Relaxed structures from a DFT study of these cases:
- an O vacancy with added NH near the interface of amorphous SiO2 on amorphous InGaZnO4
- an O vacancy near the interface of amorphous SiO2 on amorphous InGaZnO4

They can include metastable forms and reference structures, such as a clean host or a free molecule. Learned potentials proposed many of the starting structures, and made any amorphous part.

A periodic cell (Ga20HIn20NO149Si35Zn20, charge +3, net moment 1 μB), relaxed in r2SCAN:
246
Lattice="11 0 0 0 11 0 0 0 26.3236" pbc="T T T"
Si 9.297 10.098 0.102
O 4.711 10.275 0.137
O 7.611 9.982 0.18
O 6.725 1.905 0.425
O 9.739 0.562 0.52
Zn 0.461 5.793 0.542
O 1.549 7.476 0.511
Zn 8.828 2.172 0.613
O 4.651 3.767 0.582
Ga 6.263 0.168 0.718
O 2.171 2.517 0.733
O 2.045 10.406 0.828
In 5.403 5.808 0.899
O 9.547 6.011 0.98
O 6.626 7.488 1.149
O 9.995 9.051 1.163
In 8.618 7.57 1.862
Ga 0.925 8.758 1.853
Zn 3.024 3.889 1.96
In 1.894 1.024 2.185
O 9.06 3.273 2.179
O 1.085 4.764 2.177
O 6.047 10.829 2.498
Zn 4.611 9.411 2.628
O 4.306 5.447 2.678
Ga 10.718 3.656 2.848
O 2.729 8.478 2.815
O 10.979 7.519 3.075
O 5.986 2.895 3.167
O 0.712 10.246 3.184
O 0.448 2.044 3.307
O 3.502 10.961 3.332
O 3.134 2.562 3.46
Zn 7.839 2.576 3.457
O 8.157 8.571 3.632
Zn 3.682 7.025 3.732
Ga 5.56 4.569 3.777
Zn 0.844 5.958 3.837
Zn 7.451 10.33 3.784
O 7.025 5.68 3.913
In 5.029 1.246 3.994
Ga 2.263 9.837 4.124
O 8.54 0.91 4.162
O 5.137 8.287 4.255
O 10.394 4.582 4.484
In 10.636 0.636 4.616
Zn 6.859 7.468 4.831
In 9.97 8.239 4.751
O 2.418 6.179 4.956
Ga 2.539 2.205 5.177
O 6.26 10.942 5.257
O 1.69 0.577 5.442
In 8.431 4.986 5.355
O 4.787 4.605 5.454
O 7.332 3.202 5.554
O 2.614 9.058 5.711
O 8.628 6.992 5.844
O 10.066 9.993 5.763
O 4.228 1.86 5.927
Zn 5.079 9.392 5.924
O 0.211 7.157 6.126
In 7.938 1.232 6.279
O 10.106 1.909 6.27
O 1.871 3.576 6.29
Zn 10.875 3.714 6.278
Ga 3.163 4.976 6.261
Ga 1.952 7.539 6.497
Ga 5.679 3.535 6.72
O 6.237 8.02 6.902
O 9.473 4.818 7.291
In 2.062 10.518 7.281
O 3.18 6.442 7.411
O 6.184 1.875 7.535
Ga 9.982 6.699 7.461
O 4.277 10.172 7.521
Ga 4.561 0.993 7.693
O 6.56 4.93 7.707
Zn 9.919 9.937 7.68
O 7.909 10.697 7.837
O 4.028 3.943 7.905
Zn 5.344 6.601 7.984
Ga 7.454 8.842 8.016
O 1.644 8.648 8.21
O 2.79 1.279 8.323
Zn 10.452 1.724 8.264
O 9.196 8.205 8.275
O 0.311 0.006 8.435
O 8.59 2.247 8.429
Ga 2.455 3.084 8.477
Ga 7.956 4.014 8.603
O 0.377 6.209 8.741
O 0.618 3.272 8.801
Ga 7.067 1.171 9.163
In 2.291 6.986 9.4
O 4.416 7.608 9.44
O 5.17 0.655 9.605
Ga 10.79 4.729 9.616
O 6.849 8.905 9.761
In 4.798 9.601 9.772
O 6.696 3.135 9.897
Zn 4.981 4.114 9.864
O 8.949 4.9 9.922
Zn 0.916 9.62 9.953
O 3.235 3.088 10.28
O 3.393 5.646 10.638
O 6.206 5.807 10.639
O 2.845 10.118 10.703
O 7.722 0.521 10.787
In 3.064 1.133 10.847
O 10.335 10.28 10.878
In 8.401 9.484 11.029
O 1.385 8.015 11.107
Ga 7.948 5.832 11.197
Ga 4.768 6.776 11.21
O 0.5 4.956 11.327
O 9.653 2.458 11.546
Zn 2.362 4.277 11.534
In 7.625 2.416 11.659
O 8.956 7.296 11.666
Ga 10.547 0.844 11.852
O 1.218 1.635 11.928
O 4.749 8.509 11.985
In 0.171 6.878 12.371
O 5.848 2.574 12.639
Zn 10.566 3.797 12.599
In 2.675 8.944 12.721
N 7.732 4.621 12.758
O 3.597 1.141 12.925
O 7.628 9.361 13.014
O 4.517 5.902 13.154
O 9.877 0.043 13.447
O 5.935 0.041 13.475
Si 5.072 1.413 13.532
O 2.478 4.179 13.462
O 2.105 6.866 13.454
Ga 5.75 9.119 13.493
O 10.152 5.466 13.642
Zn 8.559 7.78 13.621
H 5.202 6.332 13.717
O 10.436 8.373 13.699
O 1.348 10.216 13.722
Zn 7.887 0.082 13.983
In 1.909 1.985 13.962
Si 3.043 5.633 13.969
O 10.858 2.691 14.164
Si 10.832 9.88 14.156
O 8.18 2.028 14.28
O 6.437 7.475 14.27
O 4.082 9.188 14.473
In 6.58 3.457 14.624
O 5.045 2.127 14.959
Si 9.554 2.504 15.088
Si 9.737 5.432 15.209
O 8.572 6.6 15.359
O 6.299 5.171 15.547
O 3.395 5.666 15.533
O 9.043 3.996 15.568
Si 6.911 6.627 15.587
O 10.382 9.999 15.723
O 2.086 2.026 15.938
O 0.002 5.67 16.143
Si 4.066 9.67 16.051
O 5.45 10.504 16.224
O 9.858 1.526 16.313
O 2.77 10.537 16.417
O 7.932 10.816 16.408
Si 9.55 10.977 16.703
O 4.402 3.722 17.048
O 6.57 7.364 16.961
Si 2.456 0.994 17.1
Si 3.562 5.09 17.051
O 4.173 8.44 17.076
Si 6.521 0.17 17.222
O 6.305 1.779 17.358
O 2.059 4.894 17.632
Si 0.555 5.491 17.659
Si 4.94 2.5 17.948
Si 5.214 7.488 17.867
O 3.773 1.388 17.981
O 4.425 6.092 17.99
O 1.241 0.883 18.154
O 9.91 10.71 18.234
O 0.562 6.984 18.28
O 10.552 4.526 18.485
O 6.486 10.53 18.699
Si 10.932 0.69 19.062
O 10.08 2.049 19.282
O 5.758 8.076 19.275
O 5.342 3.059 19.413
O 2.603 8.085 19.596
Si 1.148 7.379 19.726
Si 10.332 3.558 19.771
Si 5.873 9.597 19.878
O 4.341 9.948 20.282
O 3.125 4.029 20.403
O 0.336 0.045 20.47
O 0.169 8.412 20.491
O 1.318 6.022 20.575
O 0.659 3.504 20.677
Si 4.7 3.841 20.665
O 9.107 4.099 20.706
O 5.292 5.34 20.861
Si 3.342 8.812 20.851
Si 1.776 4.569 21.085
O 6.719 9.758 21.234
Si 0.633 9.725 21.338
O 4.084 7.651 21.722
O 2.202 9.558 21.718
O 4.935 3.002 22.026
Si 5.038 6.393 22.064
Si 8.814 3.954 22.29
O 6.503 6.949 22.422
O 7.516 3.046 22.553
O 1.938 4.688 22.683
O 10.839 9.831 22.719
O 6.062 0.825 22.845
Si 6.743 10.361 22.759
O 8.922 8.039 22.865
Si 6.086 2.42 22.991
O 10.147 3.387 23.011
O 8.559 5.398 23.065
O 8.324 10.604 23.076
Si 7.871 6.884 23.229
O 4.388 5.562 23.33
Si 9.441 9.492 23.399
O 6.071 9.378 23.835
Si 2.939 5.042 23.883
O 5.752 2.854 24.527
Si 10.581 3.406 24.57
O 2.358 6.317 24.725
O 0.75 2.329 24.832
O 2.985 3.683 24.79
O 7.585 6.936 24.842
O 9.701 9.485 24.992
O 2.818 9.076 25.082
O 2.992 0.903 25.165
O 10.898 4.909 25.159
O 9.154 3.145 25.349
Si 2.261 2.362 25.432
In 8.706 5.26 25.59
In 6.176 8.448 25.616
Si 2.748 7.557 25.692
Si 3.123 10.452 25.917
Si 5.944 3.213 26.085
O 4.304 7.278 26.172
O 6.885 4.547 26.302

A periodic cell (Ga20HIn20NO149Si35Zn20, charge +4), relaxed in r2SCAN:
246
Lattice="11 0 0 0 11 0 0 0 26.3236" pbc="T T T"
O 6.896 4.532 0.008
Si 9.326 10.071 0.089
O 4.725 10.265 0.123
O 7.634 9.971 0.181
O 9.808 0.525 0.479
O 6.757 1.894 0.456
Zn 8.896 2.125 0.503
Zn 0.473 5.79 0.524
O 1.56 7.469 0.5
O 4.66 3.738 0.592
Ga 6.278 0.15 0.713
O 2.153 2.513 0.725
O 2.057 10.395 0.816
In 5.406 5.796 0.903
O 9.57 6.017 0.983
O 6.633 7.474 1.144
O 10.013 9.024 1.156
Ga 0.916 8.752 1.834
Zn 3.034 3.879 1.947
In 8.621 7.565 1.854
O 9.143 3.27 2.054
In 1.867 1.013 2.161
O 1.11 4.77 2.173
O 6.024 10.838 2.492
Zn 4.582 9.428 2.611
O 4.315 5.441 2.688
Ga 10.74 3.659 2.826
O 2.699 8.477 2.812
O 10.984 7.521 3.085
Zn 7.854 2.523 3.19
O 6.018 2.901 3.214
O 0.688 10.264 3.163
O 3.468 10.972 3.329
O 0.51 2.084 3.373
O 3.164 2.583 3.459
O 8.149 8.568 3.624
Zn 3.672 7.027 3.712
Ga 5.568 4.574 3.798
Zn 0.855 5.959 3.808
Zn 7.442 10.337 3.762
O 7.028 5.693 3.908
In 5.004 1.257 3.987
O 8.526 0.952 4.088
Ga 2.231 9.838 4.108
O 5.109 8.303 4.226
O 10.387 4.585 4.473
In 10.591 0.651 4.593
In 9.96 8.233 4.742
Zn 6.838 7.487 4.783
O 2.405 6.183 4.968
Ga 2.472 2.196 5.129
O 6.246 10.976 5.25
In 8.438 4.997 5.33
O 1.627 0.576 5.449
O 4.784 4.625 5.476
O 7.293 3.288 5.686
O 2.603 9.078 5.704
O 9.997 10.005 5.726
O 4.147 1.828 5.912
O 8.635 6.995 5.868
Zn 5.058 9.435 5.882
In 7.872 1.269 6.184
Ga 3.141 4.963 6.246
O 0.214 7.205 6.168
O 10.03 1.906 6.276
O 1.827 3.562 6.314
Zn 10.812 3.696 6.265
Ga 1.969 7.549 6.486
Ga 5.688 3.592 6.76
O 6.228 8.048 6.832
O 9.459 4.852 7.342
In 2.02 10.524 7.264
O 3.214 6.449 7.4
O 6.125 1.889 7.544
Ga 9.967 6.725 7.461
O 4.266 10.171 7.54
Ga 4.505 1.006 7.634
Zn 9.899 9.969 7.627
O 6.472 4.985 7.84
O 7.882 10.735 7.798
O 3.961 3.918 7.887
Zn 5.317 6.656 7.894
Ga 7.446 8.865 7.929
O 1.715 8.647 8.23
O 2.748 1.268 8.333
Zn 10.364 1.712 8.264
O 9.184 8.241 8.292
O 0.275 0 8.446
Ga 2.351 3.067 8.389
O 8.524 2.296 8.504
Ga 7.908 4.056 8.65
O 0.543 3.258 8.827
O 0.408 6.245 8.803
Ga 7.047 1.157 9.084
In 2.389 6.969 9.383
O 4.509 7.57 9.478
O 5.103 0.688 9.63
Ga 10.791 4.752 9.604
O 6.827 8.916 9.673
In 4.781 9.61 9.71
Zn 4.834 4.096 9.775
O 6.57 3.233 9.938
Zn 0.953 9.608 9.912
O 8.97 4.85 9.982
O 3.06 3.119 10.246
O 3.559 5.594 10.634
O 7.631 0.512 10.727
In 3.127 1.16 10.738
O 2.833 10.157 10.733
In 8.408 9.499 10.853
O 10.379 10.177 10.945
O 1.519 7.99 11.091
O 6.446 5.858 11.159
Ga 8.209 5.87 11.317
Ga 4.904 6.778 11.265
O 0.425 4.963 11.437
O 9.47 2.226 11.596
In 7.446 2.404 11.625
Zn 2.387 4.352 11.558
O 9.15 7.402 11.656
Ga 10.528 0.714 11.915
O 4.773 8.531 11.985
O 1.048 1.796 12.052
In 0.209 6.986 12.306
Zn 10.66 3.454 12.383
In 2.735 8.967 12.695
O 3.565 1.297 12.824
O 7.602 9.479 12.819
O 5.921 2.711 12.913
N 8.887 4.769 12.959
O 4.459 5.977 13.217
O 5.893 0.119 13.448
Si 5.01 1.482 13.538
O 2.44 4.218 13.493
O 2.053 6.878 13.501
Ga 5.782 9.177 13.45
Zn 8.559 7.993 13.584
O 9.903 10.997 13.556
H 5.257 5.62 13.678
O 1.351 10.144 13.72
Zn 7.888 0.152 13.811
O 9.538 5.573 13.779
O 10.438 8.296 13.82
In 1.915 2.112 14.003
Si 3.015 5.669 14.012
O 10.765 2.888 14.239
Si 10.867 9.82 14.243
O 6.76 7.728 14.392
O 8.104 1.976 14.478
O 4.137 9.23 14.455
O 6.439 5.176 14.882
O 4.763 2.025 15.024
Si 9.522 2.465 15.169
In 6.434 3.183 15.233
Si 6.89 6.581 15.542
Si 9.542 5.321 15.557
O 3.396 5.65 15.578
O 8.908 3.871 15.836
O 8.52 6.508 15.85
O 10.438 9.919 15.809
O 1.993 2.102 15.978
Si 4.094 9.72 16.028
O 0.015 5.517 16.096
O 9.966 1.452 16.32
O 5.509 10.494 16.258
O 2.829 10.644 16.357
O 7.988 10.8 16.532
Si 9.611 10.927 16.765
O 6.246 6.973 16.928
O 4.097 8.47 17.031
Si 2.456 1.055 17.093
O 4.631 3.85 17.052
Si 3.53 5.075 17.092
Si 6.566 0.181 17.248
O 6.337 1.851 17.255
O 2.046 4.66 17.585
Si 0.596 5.383 17.643
O 3.781 1.506 17.947
Si 5.033 7.472 17.882
Si 4.982 2.548 17.986
O 4.132 6.151 18.132
O 1.301 0.868 18.194
O 0.701 6.898 18.189
O 9.984 10.667 18.29
O 10.524 4.507 18.471
O 6.427 10.689 18.765
Si 10.989 0.668 19.104
O 5.747 8.162 19.16
O 10.116 2.02 19.284
O 5.414 3.036 19.446
O 2.65 8.116 19.556
Si 1.221 7.356 19.658
Si 10.337 3.535 19.776
Si 5.853 9.64 19.88
O 4.33 9.968 20.314
O 3.162 3.952 20.393
O 0.21 8.377 20.4
O 0.394 0.024 20.506
O 1.417 6.001 20.503
O 0.684 3.512 20.642
Si 4.732 3.807 20.706
O 9.101 4.064 20.689
O 5.304 5.312 20.861
Si 3.356 8.797 20.86
Si 1.822 4.548 21.062
O 6.723 9.731 21.221
Si 0.644 9.66 21.324
O 4.113 7.622 21.683
O 2.2 9.48 21.743
O 4.965 2.969 22.055
Si 5.055 6.369 22.067
Si 8.827 3.922 22.284
O 6.516 6.926 22.409
O 7.547 2.988 22.544
O 1.968 4.687 22.655
O 10.837 9.743 22.692
Si 6.758 10.322 22.759
O 6.077 0.786 22.857
O 8.925 7.988 22.852
Si 6.121 2.379 23.017
O 10.193 3.389 22.964
O 8.552 5.358 23.046
O 8.34 10.558 23.061
Si 7.875 6.84 23.23
O 4.402 5.545 23.328
Si 9.443 9.435 23.393
O 6.084 9.331 23.823
Si 2.947 5.036 23.88
O 5.793 2.823 24.548
Si 10.594 3.41 24.536
O 2.366 6.318 24.703
O 0.753 2.323 24.81
O 2.988 3.678 24.785
O 7.586 6.894 24.839
O 9.704 9.429 24.982
O 2.833 9.069 25.07
O 3 0.9 25.16
O 10.911 4.898 25.153
O 9.139 3.142 25.26
Si 2.258 2.355 25.423
In 8.72 5.235 25.619
In 6.19 8.427 25.616
Si 2.758 7.551 25.682
Si 3.135 10.444 25.906
Si 5.966 3.194 26.109
O 4.311 7.261 26.166

A periodic cell (Ga20HIn20NO149Si35Zn20, charge +4), relaxed in r2SCAN:
246
Lattice="11 0 0 0 11 0 0 0 26.3236" pbc="T T T"
Si 9.331 10.08 0.082
O 4.726 10.267 0.142
O 7.64 9.982 0.174
O 6.759 1.9 0.439
O 9.809 0.537 0.471
Zn 8.883 2.134 0.519
Zn 0.48 5.795 0.53
O 1.577 7.469 0.498
O 4.669 3.748 0.584
Ga 6.287 0.16 0.711
O 2.158 2.513 0.715
O 2.05 10.395 0.794
In 5.437 5.805 0.908
O 9.577 6.011 0.992
O 6.672 7.48 1.148
O 10.025 9.033 1.143
Ga 0.933 8.765 1.826
Zn 3.043 3.89 1.925
In 8.658 7.575 1.879
In 1.855 1.014 2.146
O 9.143 3.223 2.105
O 1.11 4.765 2.175
O 6.046 10.859 2.491
Zn 4.579 9.451 2.58
O 4.332 5.448 2.676
Ga 10.748 3.65 2.836
O 2.699 8.495 2.805
O 10.982 7.519 3.069
O 0.705 10.29 3.133
O 6.064 2.906 3.234
Zn 7.889 2.462 3.279
O 3.472 10.992 3.292
O 0.541 2.093 3.412
O 3.2 2.616 3.441
Zn 3.69 7.046 3.688
O 8.191 8.592 3.66
Ga 5.573 4.577 3.792
Zn 0.86 5.96 3.811
Zn 7.398 10.326 3.811
O 7.036 5.7 3.894
In 5.001 1.274 3.966
Ga 2.237 9.866 4.106
O 8.552 0.886 4.191
O 5.131 8.32 4.184
O 10.383 4.572 4.479
In 10.628 0.638 4.635
Zn 6.842 7.49 4.777
In 9.999 8.214 4.764
O 2.433 6.195 4.935
Ga 2.49 2.247 5.101
In 8.437 4.995 5.302
O 6.182 10.991 5.258
O 1.711 0.603 5.416
O 4.804 4.676 5.479
O 7.293 3.282 5.736
O 2.649 9.078 5.685
O 10.517 9.891 5.783
O 4.187 1.929 5.903
O 8.642 6.994 5.866
Zn 5.021 9.422 5.872
O 0.24 7.066 6.138
Ga 3.142 4.985 6.23
In 7.858 1.266 6.283
O 10.059 1.881 6.317
O 1.824 3.588 6.294
Zn 10.813 3.671 6.265
Ga 1.964 7.56 6.459
Ga 5.64 3.566 6.747
O 6.207 8.014 6.797
In 1.94 10.52 7.227
O 9.424 4.832 7.326
O 3.216 6.467 7.385
Ga 9.995 6.691 7.467
O 4.248 10.176 7.543
Ga 4.449 1.006 7.586
O 6.078 1.87 7.596
Zn 9.938 9.906 7.618
O 8.059 10.575 7.554
O 3.934 3.931 7.882
O 6.421 4.939 7.899
Zn 5.294 6.652 7.875
Ga 7.479 8.821 7.854
O 1.674 8.636 8.189
O 2.708 1.273 8.28
Zn 10.31 1.68 8.313
O 9.196 8.164 8.305
Ga 2.326 3.07 8.377
O 8.446 2.281 8.485
O 0.264 10.993 8.498
Ga 7.969 4.092 8.562
O 0.511 3.241 8.817
O 0.423 6.205 8.796
Ga 6.82 1.454 9.298
In 2.381 6.983 9.359
O 4.502 7.596 9.464
Ga 10.805 4.734 9.631
O 6.821 8.998 9.589
O 5.007 0.733 9.684
Zn 4.83 4.137 9.749
In 4.765 9.642 9.674
Zn 0.931 9.621 9.916
O 6.552 3.234 10.05
O 8.973 4.837 9.967
O 3.031 3.129 10.229
O 3.565 5.611 10.614
O 2.802 10.165 10.727
O 7.563 0.612 10.776
In 3.073 1.175 10.755
In 8.353 9.607 10.802
O 10.342 10.188 10.961
O 6.443 5.888 11.13
O 1.502 7.996 11.068
Ga 4.899 6.806 11.242
Ga 8.207 5.894 11.272
O 0.438 4.973 11.442
O 9.513 2.244 11.57
Zn 2.407 4.373 11.551
O 9.151 7.41 11.631
In 7.515 2.49 11.789
Ga 10.535 0.714 11.936
O 4.762 8.551 11.97
O 1.066 1.778 12.066
In 0.194 7.002 12.292
Zn 10.706 3.457 12.384
In 2.722 8.977 12.674
O 3.563 1.296 12.834
O 7.578 9.495 12.776
N 8.849 4.774 12.923
O 5.896 2.742 12.968
O 4.452 5.992 13.202
Ga 5.767 9.187 13.438
O 5.89 0.129 13.482
O 2.441 4.227 13.485
O 2.044 6.888 13.484
Zn 8.541 8.004 13.514
O 9.889 0.002 13.572
Si 4.997 1.484 13.56
H 5.248 5.633 13.662
O 1.331 10.136 13.71
Zn 7.878 0.133 13.832
O 9.501 5.559 13.76
O 10.415 8.294 13.818
In 1.93 2.125 14.017
Si 3.01 5.684 14
O 10.758 2.898 14.236
Si 10.852 9.813 14.245
O 8.095 1.996 14.427
O 6.758 7.741 14.363
O 4.123 9.233 14.447
O 6.421 5.191 14.875
O 4.731 2.019 15.048
Si 9.507 2.471 15.151
In 6.397 3.201 15.244
Si 9.518 5.32 15.543
Si 6.88 6.601 15.521
O 3.392 5.66 15.566
O 8.882 3.87 15.826
O 8.505 6.512 15.841
O 10.432 9.918 15.814
O 1.965 2.118 15.991
Si 4.074 9.723 16.019
O 10.992 5.513 16.083
O 9.937 1.455 16.304
O 5.49 10.489 16.263
O 2.814 10.659 16.339
O 7.97 10.803 16.504
Si 9.594 10.93 16.754
O 6.229 7.012 16.898
O 4.622 3.853 17.041
O 4.062 8.477 17.027
Si 2.439 1.06 17.093
Si 3.523 5.084 17.079
Si 6.553 0.181 17.24
O 6.323 1.852 17.247
O 2.038 4.671 17.568
Si 0.583 5.386 17.628
O 3.763 1.512 17.948
Si 5.018 7.486 17.867
Si 4.968 2.55 17.98
O 4.134 6.154 18.118
O 1.284 0.855 18.189
O 0.692 6.901 18.175
O 9.953 10.679 18.285
O 10.521 4.509 18.465
O 6.432 10.694 18.76
Si 10.97 0.669 19.099
O 5.739 8.17 19.145
O 10.108 2.028 19.279
O 5.407 3.043 19.435
O 2.644 8.111 19.545
Si 1.213 7.356 19.645
Si 10.336 3.541 19.772
Si 5.848 9.645 19.871
O 4.322 9.972 20.297
O 3.161 3.966 20.389
O 0.203 8.381 20.387
O 0.373 0.025 20.5
O 1.403 6.003 20.494
O 0.685 3.512 20.637
Si 4.732 3.815 20.698
O 9.106 4.073 20.69
O 5.31 5.319 20.849
Si 3.352 8.799 20.846
Si 1.818 4.555 21.059
O 6.71 9.732 21.217
Si 0.638 9.66 21.314
O 4.114 7.628 21.67
O 2.196 9.484 21.726
O 4.967 2.973 22.043
Si 5.057 6.375 22.056
Si 8.829 3.926 22.284
O 6.516 6.933 22.404
O 7.549 2.99 22.537
O 1.966 4.698 22.651
O 10.84 9.74 22.686
O 8.926 7.991 22.845
Si 6.757 10.326 22.754
O 6.076 0.79 22.852
Si 6.122 2.384 23.009
O 10.191 3.391 22.97
O 8.552 5.362 23.043
O 8.342 10.562 23.042
Si 7.876 6.844 23.224
O 4.405 5.545 23.312
Si 9.443 9.44 23.384
O 6.092 9.339 23.828
Si 2.954 5.035 23.873
O 5.792 2.835 24.536
Si 10.6 3.413 24.54
O 2.387 6.314 24.709
O 0.76 2.324 24.802
O 2.997 3.673 24.771
O 7.592 6.899 24.834
O 9.702 9.44 24.972
O 2.855 9.064 25.063
O 3.011 0.899 25.151
O 10.921 4.904 25.15
O 9.152 3.15 25.278
Si 2.266 2.352 25.413
In 8.73 5.249 25.618
In 6.213 8.432 25.621
Si 2.778 7.549 25.684
Si 3.142 10.443 25.899
Si 5.97 3.203 26.097
O 4.333 7.266 26.172
O 6.905 4.537 26.319

A periodic cell (Ga20HIn20NO149Si35Zn20, charge +3, net moment 1 μB), relaxed in r2SCAN:
246
Lattice="11 0 0 0 11 0 0 0 26.3236" pbc="T T T"
O 6.881 4.539 0.011
Si 9.329 10.082 0.093
O 4.725 10.275 0.112
O 7.633 9.973 0.179
O 6.739 1.896 0.446
O 9.799 0.536 0.477
Zn 8.878 2.132 0.522
Zn 0.466 5.792 0.533
O 1.556 7.473 0.503
O 4.644 3.746 0.589
Ga 6.276 0.153 0.716
O 2.144 2.516 0.724
O 2.061 10.406 0.817
In 5.399 5.801 0.916
O 9.568 6.026 0.991
O 6.634 7.475 1.146
O 10.012 9.026 1.153
Ga 0.907 8.752 1.845
In 8.624 7.572 1.864
Zn 3.019 3.883 1.956
O 9.116 3.279 2.073
In 1.862 1.018 2.168
O 1.098 4.768 2.179
O 6.023 10.832 2.491
Zn 4.578 9.427 2.625
O 4.305 5.439 2.693
Ga 10.72 3.658 2.829
O 2.691 8.479 2.814
O 10.975 7.52 3.092
Zn 7.849 2.526 3.236
O 6.005 2.896 3.204
O 0.685 10.267 3.157
O 3.468 10.97 3.332
O 0.494 2.082 3.368
O 3.152 2.577 3.457
O 8.145 8.568 3.633
Zn 3.66 7.027 3.721
Ga 5.561 4.567 3.8
Zn 0.84 5.953 3.823
Zn 7.435 10.336 3.775
O 7.018 5.69 3.908
In 5.001 1.254 3.998
O 8.523 0.941 4.114
Ga 2.223 9.845 4.114
O 5.102 8.297 4.229
O 10.378 4.583 4.479
In 10.589 0.651 4.601
Zn 6.83 7.48 4.792
In 9.954 8.225 4.758
O 2.4 6.176 4.968
Ga 2.472 2.198 5.136
In 8.429 4.993 5.336
O 6.234 10.969 5.253
O 1.633 0.571 5.438
O 4.777 4.621 5.477
O 7.283 3.278 5.663
O 2.579 9.066 5.702
O 10.047 9.992 5.739
O 4.144 1.833 5.917
O 8.62 6.992 5.87
Zn 5.051 9.43 5.888
In 7.874 1.27 6.211
O 0.204 7.167 6.164
O 10.04 1.906 6.28
O 1.823 3.563 6.306
Zn 10.813 3.697 6.279
Ga 3.136 4.958 6.253
Ga 1.952 7.54 6.495
Ga 5.677 3.581 6.76
O 6.213 8.034 6.833
O 9.444 4.843 7.339
In 2.006 10.518 7.264
O 3.198 6.441 7.405
O 6.119 1.882 7.534
Ga 9.964 6.712 7.477
O 4.243 10.165 7.53
Zn 9.886 9.973 7.642
Ga 4.495 1 7.651
O 6.471 4.97 7.834
O 7.882 10.718 7.787
O 3.962 3.918 7.893
Zn 5.314 6.644 7.918
Ga 7.436 8.854 7.925
O 1.692 8.634 8.225
O 2.732 1.264 8.329
Zn 10.366 1.714 8.278
O 9.176 8.233 8.286
O 0.272 0 8.446
Ga 2.362 3.064 8.416
O 8.514 2.28 8.478
Ga 7.908 4.047 8.653
O 0.548 3.263 8.821
O 0.39 6.23 8.806
Ga 7.013 1.166 9.108
In 2.372 6.956 9.389
O 4.482 7.575 9.474
O 5.095 0.684 9.604
Ga 10.781 4.739 9.627
O 6.815 8.903 9.664
In 4.777 9.612 9.71
Zn 4.856 4.087 9.805
O 6.587 3.189 9.937
Zn 0.953 9.582 9.916
O 8.957 4.842 9.992
O 3.088 3.104 10.252
O 3.543 5.591 10.639
O 7.628 0.489 10.726
O 2.85 10.123 10.73
In 3.054 1.142 10.785
In 8.412 9.482 10.838
O 10.383 10.158 10.922
O 6.412 5.845 11.04
O 1.506 7.97 11.097
Ga 8.165 5.874 11.33
Ga 4.892 6.774 11.254
O 0.439 4.956 11.43
O 9.576 2.226 11.514
In 7.551 2.39 11.605
Zn 2.375 4.334 11.552
O 9.137 7.409 11.612
Ga 10.583 0.712 11.864
O 1.179 1.641 11.993
O 4.784 8.514 12
In 0.191 6.959 12.314
Zn 10.552 3.554 12.444
In 2.74 8.931 12.699
O 3.646 1.312 12.831
O 7.616 9.447 12.807
O 6.024 2.7 12.905
N 8.881 4.813 12.892
O 4.474 5.957 13.222
O 9.945 0 13.515
O 5.938 0.106 13.472
Si 5.087 1.49 13.539
O 2.453 4.202 13.486
O 2.063 6.861 13.491
Ga 5.804 9.165 13.46
Zn 8.573 7.95 13.567
Zn 7.935 0.133 13.748
H 5.267 5.628 13.713
O 1.386 10.118 13.747
O 9.57 5.67 13.778
O 10.448 8.303 13.803
In 1.945 2.08 13.959
Si 3.022 5.652 14.006
O 10.826 2.82 14.203
Si 10.882 9.821 14.224
O 8.17 1.948 14.443
O 6.786 7.725 14.411
O 4.16 9.223 14.466
O 6.425 5.194 14.925
O 4.857 2.051 15.024
Si 9.575 2.453 15.144
In 6.536 3.198 15.189
Si 9.549 5.364 15.484
O 3.382 5.651 15.577
Si 6.905 6.591 15.579
O 8.948 3.881 15.745
O 10.425 9.932 15.785
O 2.044 2.118 15.941
O 8.512 6.491 15.937
Si 4.102 9.728 16.03
O 0.011 5.526 16.083
O 9.985 1.465 16.33
O 5.515 10.5 16.279
O 2.836 10.658 16.344
O 7.997 10.814 16.571
Si 9.621 10.936 16.761
O 6.23 7.019 16.941
Si 2.479 1.077 17.07
O 4.614 3.863 17.067
Si 3.516 5.081 17.091
O 4.072 8.493 17.052
Si 6.569 0.195 17.265
O 6.357 1.864 17.274
O 2.03 4.674 17.588
Si 0.575 5.39 17.626
O 3.802 1.506 17.937
Si 5.01 7.488 17.89
Si 4.994 2.562 17.976
O 4.113 6.164 18.132
O 1.319 0.913 18.172
O 0.679 6.902 18.191
O 10.027 10.664 18.279
O 10.515 4.507 18.467
O 6.412 10.697 18.784
Si 0.019 0.68 19.087
O 5.715 8.171 19.181
O 10.126 2.017 19.286
O 5.411 3.044 19.447
O 2.63 8.123 19.562
Si 1.2 7.362 19.655
Si 10.336 3.536 19.769
Si 5.83 9.65 19.892
O 4.308 9.976 20.337
O 3.159 3.978 20.392
O 0.189 8.388 20.397
O 0.44 0.032 20.484
O 1.396 6.015 20.513
O 0.681 3.521 20.642
Si 4.729 3.815 20.701
O 9.098 4.055 20.686
O 5.312 5.316 20.868
Si 3.339 8.793 20.869
Si 1.814 4.563 21.062
O 6.702 9.739 21.234
Si 0.636 9.668 21.318
O 4.1 7.616 21.685
O 2.181 9.459 21.763
O 4.952 2.973 22.051
Si 5.052 6.371 22.073
Si 8.82 3.925 22.281
O 6.506 6.94 22.421
O 7.534 2.995 22.541
O 1.962 4.699 22.654
O 10.807 9.778 22.669
Si 6.737 10.329 22.771
O 6.059 0.795 22.867
O 8.917 8 22.856
Si 6.108 2.389 23.018
O 10.181 3.393 22.97
O 8.546 5.369 23.023
O 8.317 10.566 23.076
Si 7.873 6.845 23.232
O 4.397 5.544 23.33
Si 9.43 9.45 23.396
O 6.063 9.337 23.833
Si 2.939 5.042 23.883
O 5.779 2.843 24.544
Si 10.577 3.417 24.545
O 2.365 6.328 24.703
O 0.739 2.328 24.812
O 2.974 3.682 24.783
O 7.588 6.893 24.84
O 9.709 9.443 24.98
O 2.829 9.075 25.073
O 2.99 0.907 25.154
O 10.906 4.903 25.158
O 9.123 3.15 25.267
Si 2.245 2.359 25.424
In 8.713 5.237 25.642
In 6.191 8.43 25.625
Si 2.754 7.558 25.688
Si 3.133 10.454 25.906
Si 5.951 3.202 26.11
O 4.306 7.267 26.173
